Relaxed structures from a DFT study of the etch step *MoOCl + *Cl → MoOCl2(g) (the Mo is an adatom, and takes Cl from the terrace) on Mo(110) with 3.6 Cl per nm² on its terrace

They can include metastable forms and reference structures, such as a clean host or a free molecule. Learned potentials proposed many of the starting structures, and made any amorphous part.

A slab (5 Cl, 65 Mo and 1 O atoms), relaxed in r2SCAN+rVV10 with the first 32 atoms held:
71
Lattice="10.8912 0 0 -3.6304 10.2683 0 0 0 22.5" pbc="T T F"
Mo 0.908 1.284 6
Mo 3.63 1.284 6
Mo 6.353 1.284 6
Mo 9.076 1.284 6
Mo 0 3.851 6
Mo 2.723 3.851 6
Mo 5.446 3.851 6
Mo 8.168 3.851 6
Mo -0.908 6.418 6
Mo 1.815 6.418 6
Mo 4.538 6.418 6
Mo 7.261 6.418 6
Mo -1.815 8.985 6
Mo 0.908 8.985 6
Mo 3.63 8.985 6
Mo 6.353 8.985 6
Mo 0 0 8.223
Mo 2.723 0 8.223
Mo 5.446 0 8.223
Mo 8.168 0 8.223
Mo -0.908 2.567 8.223
Mo 1.815 2.567 8.223
Mo 4.538 2.567 8.223
Mo 7.261 2.567 8.223
Mo -1.815 5.134 8.223
Mo 0.908 5.134 8.223
Mo 3.63 5.134 8.223
Mo 6.353 5.134 8.223
Mo -2.723 7.701 8.223
Mo 0 7.701 8.223
Mo 2.723 7.701 8.223
Mo 5.446 7.701 8.223
Mo 9.071 1.281 10.449
Mo 2.693 3.813 10.399
Mo 5.466 3.859 10.431
Mo 1.829 6.402 10.442
Mo 4.551 6.434 10.433
Mo 0.888 8.98 10.44
Mo 3.647 9.01 10.441
Mo 6.374 8.999 10.448
Mo 0.923 1.251 10.479
Mo 3.641 1.27 10.454
Mo 6.356 1.291 10.464
Mo -0.005 3.84 10.461
Mo 8.164 3.867 10.462
Mo -0.88 6.389 10.477
Mo 7.258 6.416 10.463
Mo -1.807 8.963 10.475
Mo 3.625 5.047 12.508
Mo 10.795 0.065 12.615
Mo -0.831 2.543 12.606
Mo 1.813 2.595 12.571
Mo 4.527 2.551 12.609
Mo 7.181 2.601 12.601
Mo 9.012 5.194 12.615
Mo -2.612 7.665 12.603
Mo 0.034 7.72 12.605
Mo 2.699 7.722 12.625
Mo 5.39 7.704 12.628
Mo 4.612 10.228 12.632
Mo 1.839 10.265 12.598
Mo 0.952 5.08 12.73
Mo 6.393 5.138 12.741
Mo -0.805 10.239 12.727
O 6.006 6.449 14.248
Mo 4.035 6.411 14.396
Cl 6.914 0.891 14.539
Cl -2.495 9.323 14.521
Cl 3.091 1.79 14.569
Cl -0.693 4.184 14.551
Cl 1.473 6.855 14.736

A slab (5 Cl, 65 Mo and 1 O atoms), relaxed in r2SCAN+rVV10 with the first 32 atoms held:
71
Lattice="10.8912 0 0 -3.6304 10.2683 0 0 0 22.5" pbc="T T F"
Mo 0.908 1.284 6
Mo 3.63 1.284 6
Mo 6.353 1.284 6
Mo 9.076 1.284 6
Mo 0 3.851 6
Mo 2.723 3.851 6
Mo 5.446 3.851 6
Mo 8.168 3.851 6
Mo -0.908 6.418 6
Mo 1.815 6.418 6
Mo 4.538 6.418 6
Mo 7.261 6.418 6
Mo -1.815 8.985 6
Mo 0.908 8.985 6
Mo 3.63 8.985 6
Mo 6.353 8.985 6
Mo 0 0 8.223
Mo 2.723 0 8.223
Mo 5.446 0 8.223
Mo 8.168 0 8.223
Mo -0.908 2.567 8.223
Mo 1.815 2.567 8.223
Mo 4.538 2.567 8.223
Mo 7.261 2.567 8.223
Mo -1.815 5.134 8.223
Mo 0.908 5.134 8.223
Mo 3.63 5.134 8.223
Mo 6.353 5.134 8.223
Mo -2.723 7.701 8.223
Mo 0 7.701 8.223
Mo 2.723 7.701 8.223
Mo 5.446 7.701 8.223
Mo 2.712 3.843 10.388
Mo 8.161 3.848 10.429
Mo -0.907 6.393 10.45
Mo 4.541 6.414 10.433
Mo 3.631 9.003 10.447
Mo 6.365 8.997 10.39
Mo 0.91 1.29 10.456
Mo 3.648 1.271 10.491
Mo 6.364 1.288 10.459
Mo 9.091 1.293 10.46
Mo 5.457 3.835 10.454
Mo -0.002 3.855 10.471
Mo 1.798 6.416 10.496
Mo 7.26 6.417 10.454
Mo -1.815 8.98 10.464
Mo 0.907 8.983 10.483
Mo 7.314 2.522 12.606
Mo 1.857 2.58 12.602
Mo 4.457 2.601 12.607
Mo 9.909 2.601 12.598
Mo 3.69 5.065 12.568
Mo -1.758 5.174 12.601
Mo 5.433 7.698 12.61
Mo 8.121 7.741 12.563
Mo 4.541 10.226 12.574
Mo 7.263 10.237 12.601
Mo -0.942 10.256 12.608
Mo 1 5.137 12.69
Mo 6.447 5.136 12.705
Mo -0.122 7.713 12.676
Mo 2.716 7.732 12.668
Mo 1.902 10.179 12.709
O 2.651 6.177 14.022
Mo 4.674 6.257 14.442
Cl 0.379 1.668 14.492
Cl 5.833 1.825 14.53
Cl -0.392 5.932 14.599
Cl 0.27 9.393 14.581
Cl 6.677 5.274 15.267

A slab (5 Cl, 65 Mo and 1 O atoms), relaxed in r2SCAN+rVV10 with the first 32 atoms held:
71
Lattice="10.8912 0 0 -3.6304 10.2683 0 0 0 22.5" pbc="T T F"
Mo 0.908 1.284 6
Mo 3.63 1.284 6
Mo 6.353 1.284 6
Mo 9.076 1.284 6
Mo 0 3.851 6
Mo 2.723 3.851 6
Mo 5.446 3.851 6
Mo 8.168 3.851 6
Mo -0.908 6.418 6
Mo 1.815 6.418 6
Mo 4.538 6.418 6
Mo 7.261 6.418 6
Mo -1.815 8.985 6
Mo 0.908 8.985 6
Mo 3.63 8.985 6
Mo 6.353 8.985 6
Mo 0 0 8.223
Mo 2.723 0 8.223
Mo 5.446 0 8.223
Mo 8.168 0 8.223
Mo -0.908 2.567 8.223
Mo 1.815 2.567 8.223
Mo 4.538 2.567 8.223
Mo 7.261 2.567 8.223
Mo -1.815 5.134 8.223
Mo 0.908 5.134 8.223
Mo 3.63 5.134 8.223
Mo 6.353 5.134 8.223
Mo -2.723 7.701 8.223
Mo 0 7.701 8.223
Mo 2.723 7.701 8.223
Mo 5.446 7.701 8.223
Mo -0.022 3.833 10.444
Mo 2.709 3.828 10.444
Mo 5.465 3.856 10.437
Mo 1.799 6.401 10.432
Mo 4.539 6.436 10.441
Mo 7.247 6.415 10.439
Mo 0.885 8.99 10.436
Mo 3.661 9.034 10.397
Mo 0.926 1.262 10.482
Mo 3.64 1.283 10.463
Mo 6.345 1.297 10.458
Mo 9.063 1.308 10.485
Mo 8.16 3.87 10.477
Mo -0.906 6.421 10.467
Mo -1.801 8.966 10.471
Mo 6.37 8.992 10.45
Mo 2.708 7.784 12.5
Mo 5.442 0.009 12.614
Mo 10.797 0.035 12.637
Mo -0.8 2.523 12.62
Mo 1.735 2.627 12.627
Mo 4.528 2.562 12.604
Mo 0.961 5.123 12.632
Mo 3.665 5.111 12.63
Mo 6.323 5.116 12.627
Mo 8.972 5.174 12.596
Mo -2.697 7.655 12.589
Mo 5.401 7.701 12.62
Mo 4.617 10.191 12.6
Mo 7.154 2.596 12.705
Mo -0.813 10.185 12.692
Mo 0.041 7.662 12.752
O 0.411 6.379 14.274
Mo 2.386 6.409 14.406
Cl 6.914 0.754 14.545
Cl 3.108 1.79 14.543
Cl 8.844 3.528 14.522
Cl -2.456 9.273 14.523
Cl 4.988 6.103 14.719

A slab (3 Cl and 64 Mo atoms), relaxed in r2SCAN+rVV10 with the first 32 atoms held:
67
Lattice="10.8912 0 0 -3.6304 10.2683 0 0 0 22.5" pbc="T T F"
Mo 0.908 1.284 6
Mo 3.63 1.284 6
Mo 6.353 1.284 6
Mo 9.076 1.284 6
Mo 0 3.851 6
Mo 2.723 3.851 6
Mo 5.446 3.851 6
Mo 8.168 3.851 6
Mo -0.908 6.418 6
Mo 1.815 6.418 6
Mo 4.538 6.418 6
Mo 7.261 6.418 6
Mo -1.815 8.985 6
Mo 0.908 8.985 6
Mo 3.63 8.985 6
Mo 6.353 8.985 6
Mo 0 0 8.223
Mo 2.723 0 8.223
Mo 5.446 0 8.223
Mo 8.168 0 8.223
Mo -0.908 2.567 8.223
Mo 1.815 2.567 8.223
Mo 4.538 2.567 8.223
Mo 7.261 2.567 8.223
Mo -1.815 5.134 8.223
Mo 0.908 5.134 8.223
Mo 3.63 5.134 8.223
Mo 6.353 5.134 8.223
Mo -2.723 7.701 8.223
Mo 0 7.701 8.223
Mo 2.723 7.701 8.223
Mo 5.446 7.701 8.223
Mo 6.338 1.282 10.436
Mo 5.462 3.852 10.442
Mo -0.911 6.432 10.436
Mo 1.811 6.413 10.443
Mo 7.265 6.402 10.442
Mo 3.633 8.99 10.443
Mo 0.925 1.271 10.479
Mo 3.638 1.287 10.463
Mo 9.072 1.297 10.453
Mo 2.729 3.842 10.46
Mo 8.171 3.849 10.46
Mo -0.014 3.85 10.452
Mo 4.537 6.418 10.458
Mo -1.816 8.976 10.463
Mo 0.906 8.986 10.463
Mo 6.363 8.982 10.46
Mo 10.793 0.046 12.617
Mo -0.831 2.513 12.638
Mo 4.598 2.541 12.619
Mo 1.739 2.644 12.617
Mo 7.208 2.585 12.612
Mo 0.934 5.131 12.575
Mo 3.631 5.142 12.57
Mo 6.295 5.176 12.574
Mo 9.042 5.179 12.612
Mo -2.678 7.653 12.619
Mo 0.065 7.67 12.578
Mo 2.715 7.707 12.597
Mo 5.439 7.699 12.57
Mo 1.866 10.218 12.578
Mo 4.549 10.245 12.575
Mo -0.84 10.221 12.681
Cl 3.113 1.8 14.515
Cl 8.709 3.47 14.51
Cl -2.475 9.3 14.515

A molecule (2 Cl, 1 Mo and 1 O atoms, net moment 2 μB), relaxed in r2SCAN+rVV10:
4
pbc="F F F"
Mo -0.038 -0.125 -0.082
O -0.445 -1.481 -0.943
Cl 2.142 0.442 0.183
Cl -1.658 1.164 0.843

A slab (5 Cl, 65 Mo and 1 O atoms), relaxed in r2SCAN+rVV10 with the first 32 atoms held:
71
Lattice="10.8912 0 0 -3.6304 10.2683 0 0 0 22.5" pbc="T T F"
Mo 0.908 1.284 6
Mo 3.63 1.284 6
Mo 6.353 1.284 6
Mo 9.076 1.284 6
Mo 0 3.851 6
Mo 2.723 3.851 6
Mo 5.446 3.851 6
Mo 8.168 3.851 6
Mo -0.908 6.418 6
Mo 1.815 6.418 6
Mo 4.538 6.418 6
Mo 7.261 6.418 6
Mo -1.815 8.985 6
Mo 0.908 8.985 6
Mo 3.63 8.985 6
Mo 6.353 8.985 6
Mo 0 0 8.223
Mo 2.723 0 8.223
Mo 5.446 0 8.223
Mo 8.168 0 8.223
Mo -0.908 2.567 8.223
Mo 1.815 2.567 8.223
Mo 4.538 2.567 8.223
Mo 7.261 2.567 8.223
Mo -1.815 5.134 8.223
Mo 0.908 5.134 8.223
Mo 3.63 5.134 8.223
Mo 6.353 5.134 8.223
Mo -2.723 7.701 8.223
Mo 0 7.701 8.223
Mo 2.723 7.701 8.223
Mo 5.446 7.701 8.223
Mo 0.899 1.265 10.391
Mo 6.341 1.299 10.415
Mo -0.904 6.418 10.445
Mo 4.542 6.427 10.408
Mo 3.631 1.269 10.469
Mo 9.069 1.287 10.464
Mo -0.023 3.855 10.459
Mo 2.721 3.863 10.453
Mo 5.447 3.853 10.459
Mo 8.172 3.859 10.462
Mo 1.824 6.423 10.484
Mo 7.27 6.429 10.457
Mo -1.815 8.974 10.457
Mo 0.9 8.982 10.466
Mo 3.623 8.985 10.459
Mo 6.358 8.978 10.459
Mo 1.709 2.567 12.547
Mo 8.121 0.025 12.572
Mo 10.871 0.022 12.591
Mo -0.87 2.492 12.649
Mo 7.255 2.548 12.605
Mo 6.294 5.12 12.583
Mo 8.998 5.14 12.614
Mo -2.622 7.651 12.637
Mo 2.808 7.678 12.637
Mo 5.408 7.714 12.585
Mo -0.037 7.82 12.61
Mo 1.873 10.245 12.606
Mo 2.713 0.092 12.668
Mo 4.613 2.486 12.688
Mo 0.889 5.147 12.715
Mo 3.605 5.161 12.652
O 3.067 1.828 13.97
Cl 8.713 3.448 14.543
Mo 2.42 3.843 14.463
Cl 1.487 8.625 14.547
Cl 6.89 8.601 14.494
Cl 4.95 4.276 14.791
Cl 0.746 5.297 15.284

A slab (5 Cl, 65 Mo and 1 O atoms), relaxed in r2SCAN+rVV10 with the first 32 atoms held:
71
Lattice="10.8912 0 0 -3.6304 10.2683 0 0 0 22.5" pbc="T T F"
Mo 0.908 1.284 6
Mo 3.63 1.284 6
Mo 6.353 1.284 6
Mo 9.076 1.284 6
Mo 0 3.851 6
Mo 2.723 3.851 6
Mo 5.446 3.851 6
Mo 8.168 3.851 6
Mo -0.908 6.418 6
Mo 1.815 6.418 6
Mo 4.538 6.418 6
Mo 7.261 6.418 6
Mo -1.815 8.985 6
Mo 0.908 8.985 6
Mo 3.63 8.985 6
Mo 6.353 8.985 6
Mo 0 0 8.223
Mo 2.723 0 8.223
Mo 5.446 0 8.223
Mo 8.168 0 8.223
Mo -0.908 2.567 8.223
Mo 1.815 2.567 8.223
Mo 4.538 2.567 8.223
Mo 7.261 2.567 8.223
Mo -1.815 5.134 8.223
Mo 0.908 5.134 8.223
Mo 3.63 5.134 8.223
Mo 6.353 5.134 8.223
Mo -2.723 7.701 8.223
Mo 0 7.701 8.223
Mo 2.723 7.701 8.223
Mo 5.446 7.701 8.223
Mo 2.687 3.836 10.44
Mo -0.022 3.856 10.426
Mo 5.44 3.863 10.449
Mo 4.555 6.411 10.436
Mo -1.798 8.958 10.444
Mo 0.912 8.989 10.424
Mo 6.355 9.02 10.431
Mo 0.905 1.281 10.475
Mo 3.628 1.282 10.453
Mo 6.362 1.289 10.463
Mo 9.066 1.285 10.471
Mo 8.159 3.847 10.452
Mo -0.896 6.399 10.471
Mo 1.804 6.408 10.46
Mo 7.289 6.415 10.458
Mo 3.621 8.978 10.453
Mo 1.743 2.616 12.548
Mo 2.742 0.025 12.634
Mo 5.442 0.007 12.551
Mo 4.547 2.517 12.605
Mo 7.189 2.548 12.579
Mo 9.922 2.585 12.621
Mo -1.736 5.075 12.597
Mo 3.629 5.145 12.61
Mo 5.541 7.687 12.56
Mo 0.062 7.75 12.603
Mo 2.707 7.804 12.649
Mo 8.134 7.751 12.634
Mo -3.554 10.197 12.573
Mo 0.983 5.145 12.688
Mo 6.344 5.108 12.743
Mo 4.477 10.251 12.746
O 4.162 8.352 14.006
Cl 9.723 0.878 14.529
Cl 3.005 1.736 14.527
Mo 4.778 6.369 14.451
Cl -1.392 6.768 14.496
Cl 2.325 5.301 14.909
Cl 6.366 4.775 15.281

A slab (5 Cl, 65 Mo and 1 O atoms), relaxed in r2SCAN+rVV10 with the first 32 atoms held:
71
Lattice="10.8912 0 0 -3.6304 10.2683 0 0 0 22.5" pbc="T T F"
Mo 0.908 1.284 6
Mo 3.63 1.284 6
Mo 6.353 1.284 6
Mo 9.076 1.284 6
Mo 0 3.851 6
Mo 2.723 3.851 6
Mo 5.446 3.851 6
Mo 8.168 3.851 6
Mo -0.908 6.418 6
Mo 1.815 6.418 6
Mo 4.538 6.418 6
Mo 7.261 6.418 6
Mo -1.815 8.985 6
Mo 0.908 8.985 6
Mo 3.63 8.985 6
Mo 6.353 8.985 6
Mo 0 0 8.223
Mo 2.723 0 8.223
Mo 5.446 0 8.223
Mo 8.168 0 8.223
Mo -0.908 2.567 8.223
Mo 1.815 2.567 8.223
Mo 4.538 2.567 8.223
Mo 7.261 2.567 8.223
Mo -1.815 5.134 8.223
Mo 0.908 5.134 8.223
Mo 3.63 5.134 8.223
Mo 6.353 5.134 8.223
Mo -2.723 7.701 8.223
Mo 0 7.701 8.223
Mo 2.723 7.701 8.223
Mo 5.446 7.701 8.223
Mo 0.906 1.245 10.44
Mo 6.356 1.289 10.424
Mo 0.014 3.849 10.448
Mo 2.711 3.865 10.436
Mo 4.571 6.431 10.431
Mo -1.804 8.966 10.426
Mo 3.6 8.992 10.444
Mo 3.625 1.269 10.459
Mo 9.075 1.28 10.453
Mo 5.443 3.84 10.453
Mo 8.17 3.861 10.462
Mo -0.908 6.407 10.452
Mo 1.803 6.443 10.459
Mo 7.265 6.409 10.47
Mo 0.887 8.989 10.471
Mo 6.352 8.982 10.475
Mo 7.27 2.568 12.549
Mo -3.559 10.217 12.548
Mo 8.185 0.028 12.635
Mo 5.472 0.075 12.602
Mo 1.826 2.57 12.609
Mo 9.934 2.559 12.605
Mo 9.081 5.061 12.577
Mo 3.586 5.22 12.559
Mo -2.685 7.649 12.622
Mo 2.781 7.685 12.635
Mo 5.353 7.75 12.573
Mo -0.082 7.757 12.597
Mo 2.708 0.074 12.688
Mo 4.64 2.586 12.65
Mo 0.886 5.116 12.743
Mo 6.357 5.073 12.746
O 4.67 4.141 14.007
Mo 2.598 4.061 14.45
Cl 9.715 0.846 14.528
Cl 6.662 6.894 14.53
Cl 1.398 8.644 14.497
Cl 2.419 1.395 14.906
Cl 0.568 5.029 15.281
